Relaxed structures: P2/c GdTaO4(010) on I41/amd HfSiO4(110)

2 cells of GdTaO4(010) on 2 of HfSiO4(110), with [001] along [1-1-1]; the film is strained by +3.9% and −2.1% in the plane and −0.7% along its normal. The learned potential PET-MAD placed the film on the substrate, for up to three pairs of terminations. DFT then relaxed up to 6 Å on each side of the interface, with the rest of the substrate held and the rest of the film rigid, and the same atoms of each slab alone.

The strained slab of P2/c GdTaO4(010) alone (16 Gd, 64 O and 16 Ta atoms), relaxed in r2SCAN+rVV10:
96
Lattice="5.5123 0 0 0.9373 10.0304 0 0 0 34.56" pbc="T T F"
O 3.208 0.932 6.874
O 5.731 3.845 6.873
O 3.676 5.947 6.874
O 6.199 8.86 6.873
Gd 1.713 2.388 7.801
Gd 2.181 7.404 7.801
Ta 4.703 4.896 7.965
Ta 5.172 9.911 7.965
O 5.585 1.116 8.73
O 3.353 3.661 8.73
O 6.054 6.131 8.73
O 3.822 8.676 8.73
O 2.831 1.056 9.519
O 0.595 3.721 9.518
O 3.299 6.071 9.519
O 1.064 8.736 9.518
Ta 1.947 4.896 10.256
Ta 2.415 9.912 10.256
Gd 4.469 2.389 10.555
Gd 4.938 7.404 10.555
O 0.717 1.106 11.421
O 2.709 3.673 11.421
O 1.186 6.121 11.421
O 3.178 8.688 11.421
O 3.5 1.118 12.295
O 5.44 3.663 12.29
O 3.969 6.134 12.295
O 5.909 8.678 12.29
Gd 1.712 2.388 13.142
Gd 2.181 7.404 13.142
Ta 4.705 4.896 13.488
Ta 5.174 9.912 13.488
O 5.587 1.076 14.257
O 3.353 3.704 14.256
O 6.055 6.091 14.257
O 3.821 8.719 14.256
O 2.833 1.072 14.882
O 0.595 3.708 14.878
O 3.301 6.087 14.882
O 1.064 8.723 14.878
Ta 1.948 4.897 15.65
Ta 2.416 9.913 15.65
Gd 4.468 2.389 15.996
Gd 4.936 7.404 15.996
O 0.745 1.12 16.844
O 2.683 3.661 16.844
O 1.214 6.135 16.844
O 3.152 8.677 16.844
O 3.5 1.118 17.716
O 5.44 3.663 17.712
O 3.969 6.134 17.716
O 5.909 8.678 17.712
Gd 1.712 2.388 18.563
Gd 2.181 7.404 18.563
Ta 4.705 4.896 18.909
Ta 5.174 9.912 18.909
O 5.587 1.076 19.678
O 3.353 3.704 19.677
O 6.055 6.091 19.678
O 3.821 8.719 19.677
O 2.833 1.072 20.303
O 0.595 3.708 20.299
O 3.301 6.087 20.303
O 1.064 8.723 20.299
Ta 1.948 4.897 21.072
Ta 2.416 9.913 21.072
Gd 4.468 2.389 21.417
Gd 4.936 7.404 21.417
O 0.745 1.12 22.265
O 2.683 3.661 22.265
O 1.214 6.135 22.265
O 3.152 8.677 22.265
O 3.47 1.119 23.108
O 5.469 3.662 23.106
O 3.939 6.134 23.108
O 5.938 8.678 23.106
Gd 1.712 2.389 23.971
Gd 2.181 7.404 23.971
Ta 4.702 4.896 24.264
Ta 5.171 9.912 24.264
O 5.581 1.067 24.996
O 3.355 3.711 24.994
O 6.049 6.083 24.996
O 3.824 8.726 24.994
O 2.822 1.117 25.791
O 0.6 3.663 25.791
O 3.291 6.132 25.791
O 1.069 8.679 25.791
Ta 1.942 4.9 26.565
Ta 2.411 9.915 26.565
Gd 4.466 2.391 26.673
Gd 4.934 7.406 26.673
O 0.426 0.949 27.633
O 2.993 3.837 27.631
O 0.895 5.964 27.633
O 3.462 8.853 27.631
